Relaxed structures: R3m MoS2(0001) on P-3m1 Ge2As2Te5(0001)

7 cells of MoS2(0001) on 4 of Ge2As2Te5(0001), with [1-540] along [11-20]; the film is strained by −2.2% and −2.2% in the plane and +1.3% along its normal. The learned potential PET-MAD placed the film on the substrate, for up to three pairs of terminations. DFT then relaxed up to 6 Å on each side of the interface, with the rest of the substrate held and the rest of the film rigid, and the same atoms of each slab alone.

The interface (16 As, 16 Ge, 28 Mo, 56 S and 40 Te atoms), relaxed in r2SCAN+rVV10:
156
Lattice="8.222 0 0 -4.111 7.1205 0 0 0 69.12" pbc="T T F"
Te 2.057 1.187 6.64
Te 6.168 1.187 6.64
Te 0.001 4.747 6.64
Te 4.112 4.747 6.64
As 0.001 0.002 8.205
As 4.112 0.002 8.205
As -2.055 3.562 8.205
As 2.056 3.562 8.205
Te 0.004 2.375 10.031
Te 4.115 2.375 10.031
Te -2.051 5.935 10.031
Te 2.06 5.935 10.031
Ge 2.055 1.187 11.729
Ge 6.166 1.187 11.729
Ge 0 4.747 11.729
Ge 4.111 4.747 11.729
Te 0 0 13.502
Te 4.111 0 13.502
Te -2.055 3.56 13.502
Te 2.055 3.56 13.502
Ge 0 2.373 15.276
Ge 4.111 2.373 15.276
Ge -2.055 5.934 15.276
Ge 2.055 5.934 15.276
Te 2.055 1.187 16.977
Te 6.166 1.187 16.977
Te 0 4.747 16.977
Te 4.111 4.747 16.977
As 0 0 18.843
As 4.111 0 18.843
As -2.055 3.56 18.843
As 2.055 3.56 18.843
Te 0 2.373 20.377
Te 4.111 2.373 20.377
Te -2.055 5.934 20.377
Te 2.055 5.934 20.377
Te 2.055 1.187 23.513
Te 6.166 1.187 23.513
Te 0 4.747 23.513
Te 4.111 4.747 23.513
As 0 0 25.047
As 4.111 0 25.047
As -2.055 3.56 25.047
As 2.055 3.56 25.047
Te 0 2.373 26.913
Te 4.111 2.373 26.913
Te -2.055 5.934 26.913
Te 2.055 5.934 26.913
Ge 2.055 1.187 28.614
Ge 6.166 1.187 28.614
Ge 0 4.747 28.614
Ge 4.111 4.747 28.614
Te 0 0 30.388
Te 4.111 0 30.388
Te -2.055 3.56 30.388
Te 2.055 3.56 30.388
Ge 0 2.373 32.161
Ge 4.111 2.373 32.161
Ge -2.055 5.934 32.161
Ge 2.055 5.934 32.161
Te 2.099 1.162 33.88
Te 6.208 1.151 33.879
Te 0.052 4.719 33.876
Te 4.158 4.728 33.875
As 4.061 0.039 35.737
As 8.159 0.029 35.726
As 1.983 3.603 35.716
As 6.106 3.594 35.713
Te 4.175 2.349 37.266
Te 0.041 2.374 37.251
Te -2.028 5.885 37.262
Te 2.084 5.915 37.272
S 5.441 0.593 40.701
S 0.159 1.599 40.723
S 3.083 2.628 40.714
S 6.031 3.643 40.698
S 0.742 4.658 40.7
S 3.688 5.679 40.705
S -1.602 6.705 40.719
Mo 3.683 0.934 42.291
Mo 6.617 1.947 42.285
Mo 1.329 2.966 42.291
Mo 4.269 3.982 42.282
Mo -1.016 5.001 42.283
Mo 1.92 6.016 42.279
Mo -3.364 7.032 42.296
S 5.446 0.59 43.861
S 0.153 1.609 43.869
S 3.093 2.63 43.866
S 6.03 3.644 43.859
S 0.743 4.665 43.861
S 3.677 5.674 43.863
S -1.6 6.694 43.868
S 7.204 0.258 46.987
S 1.918 1.275 46.987
S 4.854 2.292 46.987
S -0.431 3.309 46.987
S 2.505 4.327 46.987
S -2.78 5.344 46.987
S 0.156 6.361 46.987
Mo 5.442 0.597 48.562
Mo 0.156 1.614 48.562
Mo 3.093 2.631 48.562
Mo 6.029 3.648 48.562
Mo 0.743 4.666 48.562
Mo 3.68 5.683 48.562
Mo -1.606 6.7 48.562
S 7.204 0.258 50.136
S 1.918 1.275 50.136
S 4.854 2.292 50.136
S -0.431 3.309 50.136
S 2.505 4.327 50.136
S -2.78 5.344 50.136
S 0.156 6.361 50.136
S 3.68 0.936 53.268
S 6.616 1.953 53.268
S 1.331 2.97 53.268
S 4.267 3.987 53.268
S -1.018 5.005 53.268
S 1.918 6.022 53.268
S -3.368 7.039 53.268
Mo 7.204 0.258 54.842
Mo 1.918 1.275 54.842
Mo 4.854 2.292 54.842
Mo -0.431 3.309 54.842
Mo 2.505 4.327 54.842
Mo -2.78 5.344 54.842
Mo 0.156 6.361 54.842
S 3.68 0.936 56.416
S 6.616 1.953 56.416
S 1.331 2.97 56.416
S 4.267 3.987 56.416
S -1.018 5.005 56.416
S 1.918 6.022 56.416
S -3.368 7.039 56.416
S 5.429 0.591 59.449
S 0.144 1.608 59.449
S 3.08 2.625 59.449
S 6.017 3.642 59.449
S 0.731 4.66 59.449
S 3.667 5.677 59.449
S -1.618 6.694 59.449
Mo 3.669 0.929 61.022
Mo 6.606 1.946 61.022
Mo 1.32 2.963 61.022
Mo 4.257 3.98 61.022
Mo -1.029 4.997 61.022
Mo 1.908 6.015 61.022
Mo -3.378 7.032 61.022
S 5.431 0.591 62.597
S 0.146 1.608 62.597
S 3.082 2.625 62.597
S 6.018 3.642 62.597
S 0.733 4.659 62.597
S 3.669 5.677 62.597
S -1.616 6.694 62.597

The strained slab of R3m MoS2(0001) alone (28 Mo and 56 S atoms), relaxed in r2SCAN+rVV10:
84
Lattice="8.222 0 0 -4.111 7.1205 0 0 0 35.84" pbc="T T F"
S 5.441 0.595 7.021
S 0.155 1.612 7.021
S 3.092 2.629 7.021
S 6.028 3.646 7.021
S 0.743 4.663 7.021
S 3.679 5.68 7.021
S -1.607 6.698 7.021
Mo 3.677 0.932 8.595
Mo 6.614 1.949 8.595
Mo 1.328 2.967 8.595
Mo 4.265 3.984 8.595
Mo -1.021 5.001 8.595
Mo 1.916 6.018 8.595
Mo -3.37 7.035 8.595
S 5.44 0.594 10.168
S 0.154 1.612 10.168
S 3.09 2.629 10.168
S 6.027 3.646 10.168
S 0.741 4.663 10.168
S 3.678 5.681 10.168
S -1.608 6.698 10.168
S 7.202 0.257 13.209
S 1.917 1.274 13.209
S 4.853 2.291 13.209
S -0.432 3.308 13.209
S 2.504 4.326 13.209
S -2.782 5.343 13.209
S 0.155 6.36 13.209
Mo 5.44 0.596 14.783
Mo 0.155 1.613 14.783
Mo 3.091 2.63 14.783
Mo 6.028 3.647 14.783
Mo 0.742 4.665 14.783
Mo 3.679 5.682 14.783
Mo -1.607 6.699 14.783
S 7.202 0.257 16.357
S 1.917 1.274 16.357
S 4.853 2.291 16.357
S -0.432 3.308 16.357
S 2.504 4.326 16.357
S -2.782 5.343 16.357
S 0.155 6.36 16.357
S 3.679 0.935 19.489
S 6.615 1.952 19.489
S 1.329 2.969 19.489
S 4.266 3.987 19.489
S -1.02 5.004 19.489
S 1.917 6.021 19.489
S -3.369 7.038 19.489
Mo 7.202 0.257 21.064
Mo 1.917 1.274 21.064
Mo 4.853 2.291 21.064
Mo -0.432 3.308 21.064
Mo 2.504 4.326 21.064
Mo -2.782 5.343 21.064
Mo 0.155 6.36 21.064
S 3.679 0.935 22.638
S 6.615 1.952 22.638
S 1.329 2.969 22.638
S 4.266 3.987 22.638
S -1.02 5.004 22.638
S 1.917 6.021 22.638
S -3.369 7.038 22.638
S 5.428 0.59 25.671
S 0.142 1.607 25.671
S 3.079 2.624 25.671
S 6.015 3.641 25.671
S 0.73 4.659 25.671
S 3.666 5.676 25.671
S -1.619 6.693 25.671
Mo 3.668 0.928 27.244
Mo 6.605 1.945 27.244
Mo 1.319 2.962 27.244
Mo 4.255 3.979 27.244
Mo -1.03 4.997 27.244
Mo 1.906 6.014 27.244
Mo -3.379 7.031 27.244
S 5.43 0.59 28.819
S 0.144 1.607 28.819
S 3.081 2.624 28.819
S 6.017 3.641 28.819
S 0.732 4.659 28.819
S 3.668 5.676 28.819
S -1.618 6.693 28.819
